Relaxed structures from a DFT study of CH3C(CH2)NC(CH2)N adsorbed on Ni/Si-terminated NiSi(111)

They can include metastable forms and reference structures, such as a clean host or a free molecule. Learned potentials proposed many of the starting structures, and made any amorphous part.

A slab (C5H7N2Ni42Si48), relaxed in rev-vdW-DF2 with the first 51 atoms held:
104
Lattice="12.2077 0 0 -3.6401 9.4845 0 0 0 27.5" pbc="T T F"
Si 10.925 0.632 6
Si 5.643 3.794 6
Si 0.36 6.955 6
Ni 10.224 2.833 6.214
Ni 4.942 5.995 6.214
Ni -0.341 9.156 6.214
Si 5.426 0.475 6.349
Si 0.144 3.637 6.349
Si 7.069 6.798 6.349
Si 1.746 1.488 6.425
Si 8.671 4.65 6.425
Si 3.389 7.811 6.425
Ni 3.874 2.291 6.56
Ni -1.409 5.453 6.56
Ni 5.516 8.614 6.56
Si 8.455 1.331 6.774
Si 3.172 4.492 6.774
Si -2.11 7.654 6.774
Ni 6.365 2.25 7.511
Ni 1.083 5.412 7.511
Ni 8.008 8.573 7.511
Ni -0.119 1.743 7.78
Ni 6.806 4.905 7.78
Ni 1.523 8.066 7.78
Si 9.998 2.662 8.517
Si 4.716 5.824 8.517
Si -0.567 8.985 8.517
Ni 2.372 1.702 8.731
Ni 9.297 4.863 8.731
Ni 4.015 8.025 8.731
Si 6.102 0.357 8.942
Si 4.499 2.505 8.866
Si 0.82 3.518 8.942
Si -0.783 5.667 8.866
Si 7.745 6.68 8.942
Si 6.142 8.828 8.866
Ni 8.229 1.16 9.077
Ni 2.947 4.321 9.077
Ni -2.336 7.483 9.077
Si 0.603 0.2 9.291
Si 7.528 3.361 9.291
Si 2.246 6.522 9.291
Ni 10.721 1.119 10.028
Ni 5.438 4.28 10.028
Ni 0.156 7.441 10.028
Ni 4.236 0.612 10.296
Ni -1.046 3.773 10.296
Ni 5.879 6.934 10.296
Si 2.147 1.531 11.033
Si 9.072 4.692 11.033
Si 3.789 7.854 11.033
Ni 6.728 0.57 11.165
Ni 1.442 3.726 11.263
Ni 8.353 6.893 11.268
Si 8.866 1.36 11.393
Si 3.578 4.509 11.441
Si -0.111 5.543 11.448
Si -1.704 7.69 11.423
Si 5.159 2.381 11.462
Si 6.809 8.708 11.474
Ni 0.387 0.008 11.595
Ni 7.298 3.169 11.572
Ni 2.039 6.367 11.643
Si 1.319 8.556 11.739
Si -0.324 2.224 11.799
Si 6.606 5.388 11.784
Ni 9.77 3.143 12.532
Ni 4.488 6.302 12.586
Ni -0.787 9.46 12.652
Ni -2.005 5.772 12.847
Ni 4.905 8.97 12.791
Ni 3.302 2.596 12.882
Si 6.615 0.494 13.482
Si 1.251 3.36 13.65
Ni 0.438 5.616 13.648
Ni 5.741 2.603 13.684
Si 8.136 6.632 13.671
Ni 7.33 8.841 13.719
Si 7.886 3.277 13.919
Ni 1.162 8.182 13.897
Si 0.9 0.064 13.962
Si 9.454 1.244 14.028
Ni -0.545 1.852 13.992
Si 4.25 4.374 14.045
Ni 6.429 5.071 13.97
Si -1.056 7.517 13.988
Si 2.589 6.116 14.067
Si -1.106 4.061 14.244
Si 4.294 0.924 14.309
Si 5.666 7.341 14.305
N 2.497 7.521 15.142
C 3.421 8.115 15.879
C 4.749 7.452 16.056
C 4.512 0.513 16.254
H 4.632 6.398 16.359
H 0.515 8.97 16.395
N 3.341 9.385 16.401
C 5.958 0.711 16.551
H 5.681 2.856 16.717
H 3.893 1.214 16.835
H 5.372 7.989 16.783
H 7.367 2.284 16.985
C 6.306 2.053 17.136
H 6.111 2.015 18.223

A slab (C5H7N2Ni42Si48), relaxed in rev-vdW-DF2 with the first 51 atoms held:
104
Lattice="12.2077 0 0 -3.6401 9.4845 0 0 0 27.5" pbc="T T F"
Si 10.925 0.632 6
Si 5.643 3.794 6
Si 0.36 6.955 6
Ni 10.224 2.833 6.214
Ni 4.942 5.995 6.214
Ni -0.341 9.156 6.214
Si 5.426 0.475 6.349
Si 0.144 3.637 6.349
Si 7.069 6.798 6.349
Si 1.746 1.488 6.425
Si 8.671 4.65 6.425
Si 3.389 7.811 6.425
Ni 3.874 2.291 6.56
Ni -1.409 5.453 6.56
Ni 5.516 8.614 6.56
Si 8.455 1.331 6.774
Si 3.172 4.492 6.774
Si -2.11 7.654 6.774
Ni 6.365 2.25 7.511
Ni 1.083 5.412 7.511
Ni 8.008 8.573 7.511
Ni -0.119 1.743 7.78
Ni 6.806 4.905 7.78
Ni 1.523 8.066 7.78
Si 9.998 2.662 8.517
Si 4.716 5.824 8.517
Si -0.567 8.985 8.517
Ni 2.372 1.702 8.731
Ni 9.297 4.863 8.731
Ni 4.015 8.025 8.731
Si 6.102 0.357 8.942
Si 4.499 2.505 8.866
Si 0.82 3.518 8.942
Si -0.783 5.667 8.866
Si 7.745 6.68 8.942
Si 6.142 8.828 8.866
Ni 8.229 1.16 9.077
Ni 2.947 4.321 9.077
Ni -2.336 7.483 9.077
Si 0.603 0.2 9.291
Si 7.528 3.361 9.291
Si 2.246 6.522 9.291
Ni 10.721 1.119 10.028
Ni 5.438 4.28 10.028
Ni 0.156 7.441 10.028
Ni 4.236 0.612 10.296
Ni -1.046 3.773 10.296
Ni 5.879 6.934 10.296
Si 2.147 1.531 11.033
Si 9.072 4.692 11.033
Si 3.789 7.854 11.033
Ni 6.733 0.566 11.25
Ni 1.43 3.727 11.336
Si -0.062 5.546 11.32
Ni 8.331 6.902 11.307
Si 8.877 1.344 11.439
Si -1.736 7.678 11.379
Si 5.176 2.363 11.507
Si 3.598 4.471 11.451
Ni 2.081 6.315 11.546
Si 6.832 8.709 11.462
Ni 0.402 0.013 11.558
Ni 7.309 3.152 11.6
Si -0.353 2.216 11.794
Si 6.63 5.36 11.784
Si 1.364 8.546 11.799
Ni 4.558 6.281 12.537
Ni 9.735 3.139 12.603
Ni -1.936 5.708 12.637
Ni -0.827 9.415 12.569
Ni 4.982 8.91 12.845
Ni 3.277 2.56 12.908
Ni 0.601 5.495 13.476
Si 6.59 0.247 13.636
Si 1.206 3.305 13.705
Ni 7.521 8.879 13.663
Ni 5.701 2.443 13.784
Si -0.789 7.261 13.759
Si 2.666 6.268 13.921
Si 0.991 0.485 13.998
Ni -0.662 2.008 13.993
Si 7.837 3.165 13.967
Si 4.279 4.362 14.036
Ni 6.485 4.981 13.99
Si 8.471 6.45 14.018
Ni 1.273 8.085 14.008
Si 9.471 1.192 14.056
Si 6.088 7.209 14.079
Si 4.167 0.831 14.25
Si -1.238 4.307 14.312
N -1.47 7.434 15.397
N 0.154 9.079 15.471
C 9.6 6.523 15.724
C -1.103 8.712 15.777
C 1.53 0.27 15.937
C 10.216 5.099 15.925
H 1.931 1.218 16.319
H 9.428 4.427 16.306
H -3.035 9.477 16.449
H -1.204 5.157 16.699
H 8.154 7.811 16.751
C 8.79 6.935 16.944
H 8.121 6.109 17.225
H 9.448 7.153 17.804

A slab (C5H7N2Ni42Si48), relaxed in rev-vdW-DF2 with the first 51 atoms held:
104
Lattice="12.2077 0 0 -3.6401 9.4845 0 0 0 27.5" pbc="T T F"
Si 10.925 0.632 6
Si 5.643 3.794 6
Si 0.36 6.955 6
Ni 10.224 2.833 6.214
Ni 4.942 5.995 6.214
Ni -0.341 9.156 6.214
Si 5.426 0.475 6.349
Si 0.144 3.637 6.349
Si 7.069 6.798 6.349
Si 1.746 1.488 6.425
Si 8.671 4.65 6.425
Si 3.389 7.811 6.425
Ni 3.874 2.291 6.56
Ni -1.409 5.453 6.56
Ni 5.516 8.614 6.56
Si 8.455 1.331 6.774
Si 3.172 4.492 6.774
Si -2.11 7.654 6.774
Ni 6.365 2.25 7.511
Ni 1.083 5.412 7.511
Ni 8.008 8.573 7.511
Ni -0.119 1.743 7.78
Ni 6.806 4.905 7.78
Ni 1.523 8.066 7.78
Si 9.998 2.662 8.517
Si 4.716 5.824 8.517
Si -0.567 8.985 8.517
Ni 2.372 1.702 8.731
Ni 9.297 4.863 8.731
Ni 4.015 8.025 8.731
Si 6.102 0.357 8.942
Si 4.499 2.505 8.866
Si 0.82 3.518 8.942
Si -0.783 5.667 8.866
Si 7.745 6.68 8.942
Si 6.142 8.828 8.866
Ni 8.229 1.16 9.077
Ni 2.947 4.321 9.077
Ni -2.336 7.483 9.077
Si 0.603 0.2 9.291
Si 7.528 3.361 9.291
Si 2.246 6.522 9.291
Ni 10.721 1.119 10.028
Ni 5.438 4.28 10.028
Ni 0.156 7.441 10.028
Ni 4.236 0.612 10.296
Ni -1.046 3.773 10.296
Ni 5.879 6.934 10.296
Si 2.147 1.531 11.033
Si 9.072 4.692 11.033
Si 3.789 7.854 11.033
Ni 6.707 0.569 11.226
Ni 1.445 3.722 11.253
Ni 8.347 6.888 11.265
Si 8.857 1.354 11.381
Si 5.165 2.382 11.444
Si 3.58 4.501 11.435
Si -0.112 5.539 11.448
Si -1.707 7.667 11.415
Si 6.817 8.712 11.453
Ni 0.394 0 11.59
Ni 7.308 3.159 11.558
Ni 2.036 6.353 11.637
Si -0.31 2.221 11.789
Si 6.601 5.378 11.781
Si 1.332 8.549 11.755
Ni 9.781 3.135 12.537
Ni 4.478 6.291 12.582
Ni -0.785 9.437 12.612
Ni -2.01 5.749 12.83
Ni 4.909 8.958 12.752
Ni 3.32 2.586 12.872
Si 1.261 3.354 13.638
Ni 5.769 2.604 13.657
Ni 0.411 5.582 13.654
Si 8.15 6.621 13.661
Ni 7.355 8.832 13.687
Si 0.928 0.05 13.949
Si 7.909 3.381 13.876
Ni 1.048 8.104 13.888
Si 7.082 0.791 13.966
Si 9.544 1.229 13.969
Ni -0.5 1.84 13.989
Ni 6.406 5.095 13.977
Si 2.555 6.067 14.048
Si -1.123 7.491 14.007
Si 4.249 4.361 14.053
Si 4.377 0.872 14.173
Si -1.116 4.04 14.271
Si 5.688 7.352 14.262
N 2.481 7.527 15.048
C 3.409 8.195 15.676
N 6.964 0.104 15.921
C 4.733 7.594 15.982
C 4.501 0.462 16.236
H 0.575 8.893 16.307
C 5.893 0.8 16.382
H 4.615 6.576 16.387
H 7.221 2.484 16.651
H 5.472 2.9 16.731
H 5.325 8.216 16.665
H 3.817 1.125 16.783
C 6.228 2.138 16.966
H 6.25 2.011 18.065

A slab (C5H7N2Ni42Si48), relaxed in rev-vdW-DF2 with the first 51 atoms held:
104
Lattice="12.2077 0 0 -3.6401 9.4845 0 0 0 27.5" pbc="T T F"
Si 10.925 0.632 6
Si 5.643 3.794 6
Si 0.36 6.955 6
Ni 10.224 2.833 6.214
Ni 4.942 5.995 6.214
Ni -0.341 9.156 6.214
Si 5.426 0.475 6.349
Si 0.144 3.637 6.349
Si 7.069 6.798 6.349
Si 1.746 1.488 6.425
Si 8.671 4.65 6.425
Si 3.389 7.811 6.425
Ni 3.874 2.291 6.56
Ni -1.409 5.453 6.56
Ni 5.516 8.614 6.56
Si 8.455 1.331 6.774
Si 3.172 4.492 6.774
Si -2.11 7.654 6.774
Ni 6.365 2.25 7.511
Ni 1.083 5.412 7.511
Ni 8.008 8.573 7.511
Ni -0.119 1.743 7.78
Ni 6.806 4.905 7.78
Ni 1.523 8.066 7.78
Si 9.998 2.662 8.517
Si 4.716 5.824 8.517
Si -0.567 8.985 8.517
Ni 2.372 1.702 8.731
Ni 9.297 4.863 8.731
Ni 4.015 8.025 8.731
Si 6.102 0.357 8.942
Si 4.499 2.505 8.866
Si 0.82 3.518 8.942
Si -0.783 5.667 8.866
Si 7.745 6.68 8.942
Si 6.142 8.828 8.866
Ni 8.229 1.16 9.077
Ni 2.947 4.321 9.077
Ni -2.336 7.483 9.077
Si 0.603 0.2 9.291
Si 7.528 3.361 9.291
Si 2.246 6.522 9.291
Ni 10.721 1.119 10.028
Ni 5.438 4.28 10.028
Ni 0.156 7.441 10.028
Ni 4.236 0.612 10.296
Ni -1.046 3.773 10.296
Ni 5.879 6.934 10.296
Si 2.147 1.531 11.033
Si 9.072 4.692 11.033
Si 3.789 7.854 11.033
Ni 1.44 3.724 11.236
Ni 6.682 0.561 11.258
Ni 8.347 6.886 11.266
Si 8.845 1.345 11.385
Si 3.577 4.497 11.415
Si -1.709 7.651 11.415
Si 5.178 2.384 11.455
Si -0.113 5.534 11.463
Si 6.811 8.709 11.454
Ni 7.313 3.157 11.556
Ni 2.035 6.342 11.628
Ni -3.255 9.48 11.576
Si -0.307 2.22 11.782
Si 6.611 5.374 11.771
Si 1.327 8.533 11.809
Ni 9.781 3.133 12.543
Ni 4.493 6.276 12.549
Ni -0.792 9.435 12.554
Ni 3.312 2.593 12.832
Ni -2.004 5.762 12.845
Ni 4.905 8.957 12.759
Si 1.261 3.365 13.624
Ni 5.781 2.599 13.709
Ni 0.418 5.611 13.677
Si 8.154 6.611 13.666
Ni 7.359 8.821 13.681
Si 0.928 0.021 13.932
Si 9.559 1.205 13.935
Si 7.915 3.386 13.865
Si 4.412 0.877 13.992
Ni -0.488 1.833 13.98
Si 4.244 4.352 14.04
Ni 6.409 5.076 13.959
Si 2.58 6.086 14.001
Ni 1.027 8.151 14.009
Si -1.123 7.518 14.056
Si 7.135 0.815 14.17
Si 5.716 7.318 14.249
Si -1.101 4.04 14.268
N 2.613 7.562 14.959
C 3.557 8.139 15.66
N 7.142 0.041 15.819
C 4.816 7.438 16.007
H 4.662 6.409 16.361
H 7.023 2.691 16.651
H 5.43 8.002 16.72
H 8.709 2.149 16.763
C 7.247 0.596 17.109
C 7.704 2.019 17.201
H 2.879 8.344 18.117
H 7.731 2.342 18.248
C 3.284 9.353 18.198
H 7.052 0.287 19.194

A slab (C5H7N2Ni42Si48), relaxed in rev-vdW-DF2 with the first 51 atoms held:
104
Lattice="12.2077 0 0 -3.6401 9.4845 0 0 0 27.5" pbc="T T F"
Si 10.925 0.632 6
Si 5.643 3.794 6
Si 0.36 6.955 6
Ni 10.224 2.833 6.214
Ni 4.942 5.995 6.214
Ni -0.341 9.156 6.214
Si 5.426 0.475 6.349
Si 0.144 3.637 6.349
Si 7.069 6.798 6.349
Si 1.746 1.488 6.425
Si 8.671 4.65 6.425
Si 3.389 7.811 6.425
Ni 3.874 2.291 6.56
Ni -1.409 5.453 6.56
Ni 5.516 8.614 6.56
Si 8.455 1.331 6.774
Si 3.172 4.492 6.774
Si -2.11 7.654 6.774
Ni 6.365 2.25 7.511
Ni 1.083 5.412 7.511
Ni 8.008 8.573 7.511
Ni -0.119 1.743 7.78
Ni 6.806 4.905 7.78
Ni 1.523 8.066 7.78
Si 9.998 2.662 8.517
Si 4.716 5.824 8.517
Si -0.567 8.985 8.517
Ni 2.372 1.702 8.731
Ni 9.297 4.863 8.731
Ni 4.015 8.025 8.731
Si 6.102 0.357 8.942
Si 4.499 2.505 8.866
Si 0.82 3.518 8.942
Si -0.783 5.667 8.866
Si 7.745 6.68 8.942
Si 6.142 8.828 8.866
Ni 8.229 1.16 9.077
Ni 2.947 4.321 9.077
Ni -2.336 7.483 9.077
Si 0.603 0.2 9.291
Si 7.528 3.361 9.291
Si 2.246 6.522 9.291
Ni 10.721 1.119 10.028
Ni 5.438 4.28 10.028
Ni 0.156 7.441 10.028
Ni 4.236 0.612 10.296
Ni -1.046 3.773 10.296
Ni 5.879 6.934 10.296
Si 2.147 1.531 11.033
Si 9.072 4.692 11.033
Si 3.789 7.854 11.033
Ni 6.741 0.58 11.249
Ni 1.412 3.722 11.33
Si -0.096 5.548 11.345
Ni 8.332 6.896 11.288
Si 8.891 1.377 11.449
Si 3.577 4.466 11.426
Si -1.743 7.667 11.384
Si 5.177 2.37 11.492
Si 6.814 8.709 11.466
Ni 0.395 0.005 11.588
Ni 7.313 3.151 11.588
Ni 2.07 6.331 11.559
Si 1.384 8.555 11.704
Si -0.373 2.213 11.822
Si 6.619 5.359 11.781
Ni 4.516 6.267 12.51
Ni -0.791 9.398 12.549
Ni 9.736 3.163 12.673
Ni -1.961 5.762 12.719
Ni 4.932 8.947 12.835
Ni 3.272 2.546 12.86
Ni 0.586 5.553 13.483
Si 6.586 0.358 13.683
Si 1.215 3.313 13.701
Ni 7.431 8.895 13.659
Ni 5.67 2.474 13.766
Si -0.728 7.39 13.804
Ni 1.415 8.071 13.843
Si 8.27 6.506 13.928
Si 0.989 0.295 14.01
Ni -0.598 1.955 14.043
Si 7.794 3.21 13.963
Si 4.227 4.319 14.037
Ni 6.39 5.011 13.968
Si 2.668 6.169 13.963
Si 9.472 1.213 14.073
Si 5.907 7.245 14.093
Si 4.115 0.798 14.26
Si -1.122 4.309 14.348
N -1.323 7.648 15.486
N 8.801 6.532 15.575
C -1.757 9.074 15.693
C -2.135 6.521 15.815
C 3.167 0.444 15.908
C -1.455 5.23 16.116
H 2.869 1.425 16.319
H -0.477 5.331 16.605
H 10.077 4.587 16.699
H 8.574 8.671 16.743
H 0.175 9.434 16.652
C -2.689 9.211 16.894
H 0.72 0.789 17.059
H -2.199 8.812 17.799

A slab (C5H7N2Ni42Si48), relaxed in rev-vdW-DF2 with the first 51 atoms held:
104
Lattice="12.2077 0 0 -3.6401 9.4845 0 0 0 27.5" pbc="T T F"
Si 10.925 0.632 6
Si 5.643 3.794 6
Si 0.36 6.955 6
Ni 10.224 2.833 6.214
Ni 4.942 5.995 6.214
Ni -0.341 9.156 6.214
Si 5.426 0.475 6.349
Si 0.144 3.637 6.349
Si 7.069 6.798 6.349
Si 1.746 1.488 6.425
Si 8.671 4.65 6.425
Si 3.389 7.811 6.425
Ni 3.874 2.291 6.56
Ni -1.409 5.453 6.56
Ni 5.516 8.614 6.56
Si 8.455 1.331 6.774
Si 3.172 4.492 6.774
Si -2.11 7.654 6.774
Ni 6.365 2.25 7.511
Ni 1.083 5.412 7.511
Ni 8.008 8.573 7.511
Ni -0.119 1.743 7.78
Ni 6.806 4.905 7.78
Ni 1.523 8.066 7.78
Si 9.998 2.662 8.517
Si 4.716 5.824 8.517
Si -0.567 8.985 8.517
Ni 2.372 1.702 8.731
Ni 9.297 4.863 8.731
Ni 4.015 8.025 8.731
Si 6.102 0.357 8.942
Si 4.499 2.505 8.866
Si 0.82 3.518 8.942
Si -0.783 5.667 8.866
Si 7.745 6.68 8.942
Si 6.142 8.828 8.866
Ni 8.229 1.16 9.077
Ni 2.947 4.321 9.077
Ni -2.336 7.483 9.077
Si 0.603 0.2 9.291
Si 7.528 3.361 9.291
Si 2.246 6.522 9.291
Ni 10.721 1.119 10.028
Ni 5.438 4.28 10.028
Ni 0.156 7.441 10.028
Ni 4.236 0.612 10.296
Ni -1.046 3.773 10.296
Ni 5.879 6.934 10.296
Si 2.147 1.531 11.033
Si 9.072 4.692 11.033
Si 3.789 7.854 11.033
Ni 6.73 0.576 11.214
Ni 1.446 3.731 11.29
Ni 8.357 6.881 11.276
Si 8.861 1.371 11.41
Si 3.596 4.505 11.432
Si -0.062 5.55 11.375
Si -1.712 7.684 11.422
Si 6.794 8.706 11.435
Si 5.183 2.374 11.475
Ni 0.385 0.013 11.582
Ni 7.319 3.199 11.623
Ni 2.061 6.333 11.578
Si -0.314 2.225 11.742
Si 6.595 5.386 11.805
Si 1.333 8.557 11.776
Ni 9.753 3.136 12.565
Ni 4.531 6.308 12.563
Ni -1.935 5.74 12.669
Ni -0.848 9.42 12.667
Ni 4.897 8.974 12.802
Ni 3.302 2.598 12.863
Si 6.536 0.294 13.599
Ni 0.518 5.588 13.588
Ni 7.313 8.953 13.633
Ni 5.713 2.536 13.708
Si 1.243 3.337 13.688
Si 8.168 6.845 13.744
Ni -0.571 1.897 13.894
Si 0.877 0.194 14.032
Si 9.469 1.237 14.046
Si 4.242 4.41 14.035
Ni 6.448 5.19 14.048
Si 2.611 6.329 13.959
Si -0.89 7.365 13.973
Ni 1.215 8.158 13.954
Si 7.868 3.048 14.073
Si -1.123 4.121 14.203
Si 4.212 0.889 14.28
Si 5.77 7.383 14.266
N 7.947 4.505 15.066
N 9.085 6.491 15.334
C 9.03 5.147 15.538
C -1.971 7.412 15.622
C -2.468 8.867 15.757
C 10.174 4.304 15.939
H 9.833 3.309 16.253
H -1.686 9.457 16.264
H -3.393 8.939 16.354
H -1.361 4.717 16.689
H -0.393 6.265 16.681
C -1.129 7.059 16.857
H -0.549 7.948 17.139
H -1.773 6.786 17.71
